Relaxed point defects in Mg2GaSbO6 (R3)

Each is one defect in a periodic cell, named by the atoms that it adds and removes. Nearby atoms may have rearranged, and its site needn't be the most stable one. Unless it was free, the lattice is the bulk crystal's, which may come from another functional.

Mg in place of one Ga atom (Ga18Mg39O114Sb19, charge -1), relaxed in r2SCAN:
190
Lattice="7.6693 10.3317 4.6494 12.7821 -1.476 -4.6494 -5.1128 11.8076 -4.6494" pbc="T T T"
O 8.406 8.669 -8.118
O 5.861 10.524 -8.118
O 8.741 11.801 -8.118
Mg 7.669 10.332 -7.263
Sb 7.672 7.4 -6.781
Sb 5.129 11.795 -6.781
Sb 10.206 11.799 -6.781
O 6.662 5.969 -5.853
O 11.951 11.64 -5.853
O 4.395 13.385 -5.853
O 9.513 4.518 -5.835
O 11.783 5.964 -5.843
O 4.273 7.213 -5.839
O 9.398 7.201 -5.841
O 6.943 8.92 -5.812
O 12.068 8.95 -5.839
O 1.83 8.953 -5.843
O 4.093 10.399 -5.841
O 9.254 10.409 -5.812
O 1.712 11.642 -5.835
O 6.81 11.666 -5.812
O 9.516 13.394 -5.841
O 6.666 14.831 -5.839
O 11.782 14.835 -5.835
O 9.395 16.078 -5.843
Mg 7.668 4.435 -5.007
Mg 12.783 4.422 -4.997
Mg -0.006 8.858 -4.997
Mg 5.121 8.857 -5.008
Mg 10.22 8.862 -5.008
Mg 2.563 13.281 -5.007
Mg 7.666 13.275 -5.008
Mg 12.776 13.279 -5.007
Mg 10.23 17.715 -4.996
Mg 7.669 10.331 -4.403
Mg 12.792 1.463 -4.326
Mg 5.116 5.905 -4.349
Mg 10.227 5.906 -4.344
Mg -2.573 10.329 -4.326
Mg 2.558 10.329 -4.344
Mg 12.779 10.334 -4.349
Mg 5.112 14.756 -4.349
Mg 10.222 14.759 -4.344
Mg 12.788 19.202 -4.326
O 8.654 -0.026 -3.415
O 10.948 1.377 -3.439
O 8.486 3.128 -3.436
O 13.606 3.127 -3.436
O 6.125 4.373 -3.434
O 11.242 4.377 -3.43
O 3.279 5.791 -3.436
O 8.39 5.795 -3.436
O 13.505 5.794 -3.433
O 0.821 7.546 -3.433
O 5.926 7.538 -3.423
O 11.045 7.547 -3.431
O -1.539 8.792 -3.436
O 3.57 8.8 -3.431
O 8.684 8.804 -3.432
O 13.796 8.8 -3.436
O 0.725 10.214 -3.43
O 5.838 10.216 -3.432
O 10.96 10.218 -3.423
O -1.725 11.969 -3.438
O 3.38 11.975 -3.436
O 8.485 11.974 -3.432
O 13.601 11.974 -3.434
O 1.022 13.226 -3.436
O 6.122 13.238 -3.422
O 11.237 13.224 -3.436
O 3.28 14.648 -3.434
O 8.392 14.647 -3.431
O 13.499 14.64 -3.437
O -1.793 14.657 -3.416
O 5.932 16.403 -3.436
O 11.04 16.403 -3.43
O 16.146 16.363 -3.415
O 13.785 17.649 -3.439
O 8.68 17.655 -3.433
O 10.939 19.075 -3.436
Ga 10.226 2.947 -2.589
Ga 15.344 2.941 -2.586
Ga 5.111 2.952 -2.584
Ga -2.569 7.379 -2.586
Ga 2.558 7.381 -2.586
Ga 7.669 7.384 -2.593
Ga 12.78 7.381 -2.587
Ga -0.004 11.809 -2.589
Ga 5.117 11.805 -2.593
Ga 10.221 11.805 -2.593
Ga 15.339 11.806 -2.584
Ga 2.557 16.236 -2.584
Ga 7.669 16.233 -2.586
Ga 12.786 16.238 -2.589
Ga 10.231 20.674 -2.586
Sb 5.107 0.002 -2.12
Sb 2.558 4.429 -2.128
Sb 7.668 4.43 -2.127
Sb 12.785 4.426 -2.124
Sb -0.003 8.853 -2.125
Sb 5.115 8.856 -2.126
Sb 10.224 8.857 -2.127
Sb 15.336 8.856 -2.127
Sb 2.559 13.283 -2.127
Sb 7.668 13.281 -2.126
Sb 12.78 13.281 -2.127
Sb 17.895 13.277 -2.12
Sb 0.005 17.715 -2.12
Sb 5.113 17.709 -2.128
Sb 10.225 17.715 -2.125
O 4.39 1.579 -1.194
O 1.556 3.024 -1.203
O 6.666 3.02 -1.195
O -0.831 4.261 -1.197
O 4.281 4.267 -1.198
O 9.39 4.266 -1.195
O 1.84 6.004 -1.196
O 6.953 6.003 -1.193
O 12.067 6.004 -1.194
O 17.176 6.006 -1.197
O 4.107 7.449 -1.191
O 9.222 7.446 -1.194
O 14.332 7.447 -1.196
O 1.722 8.687 -1.194
O 6.835 8.689 -1.191
O 11.947 8.689 -1.191
O 17.054 8.691 -1.203
O 4.394 10.43 -1.194
O 9.509 10.431 -1.191
O 14.615 10.43 -1.198
O 1.555 11.874 -1.195
O 6.663 11.875 -1.191
O 11.776 11.875 -1.193
O 16.889 11.868 -1.194
O 4.279 13.116 -1.193
O 9.391 13.119 -1.194
O 14.503 13.118 -1.195
O 1.839 14.856 -1.195
O 6.953 14.858 -1.191
O 12.062 14.855 -1.195
O 4.111 16.298 -1.198
O 9.218 16.304 -1.194
O 1.729 17.548 -1.194
O 6.835 17.544 -1.196
O 4.397 19.28 -1.203
O 6.661 20.728 -1.197
Mg 10.227 5.903 -0.353
Mg 2.555 10.33 -0.353
Mg 7.669 10.332 -0.351
Mg 10.225 14.761 -0.353
Mg 2.547 1.484 -0.327
Mg 5.114 5.905 -0.347
Mg 12.779 10.332 -0.347
Mg 17.893 10.32 -0.327
Mg 5.113 14.757 -0.347
Mg 2.567 19.191 -0.327
Mg 5.12 2.952 0.311
Mg 2.557 7.377 0.31
Mg 7.67 7.38 0.308
Mg 12.784 7.382 0.31
Mg 5.113 11.806 0.308
Mg 10.225 11.808 0.308
Mg 15.335 11.813 0.311
Mg 2.553 16.229 0.311
Mg 7.666 16.236 0.31
O 5.935 4.6 1.216
O 3.575 5.849 1.219
O 8.686 5.845 1.211
O 5.835 7.269 1.213
O 10.95 7.264 1.211
O 3.372 9.024 1.211
O 8.487 9.024 1.213
O 13.598 9.027 1.219
O 6.128 10.277 1.213
O 11.238 10.275 1.214
O 3.275 11.694 1.211
O 8.392 11.693 1.213
O 13.499 11.696 1.217
O 5.933 13.451 1.213
O 11.046 13.455 1.211
O 3.572 14.698 1.217
O 8.685 14.706 1.211
O 5.834 16.118 1.219
Ga 5.111 8.859 2.065
Ga 10.223 8.853 2.065
Ga 7.672 13.282 2.065
Sb 7.669 10.331 2.528
O 6.661 8.92 3.445
O 9.396 10.165 3.446
O 6.951 11.91 3.446
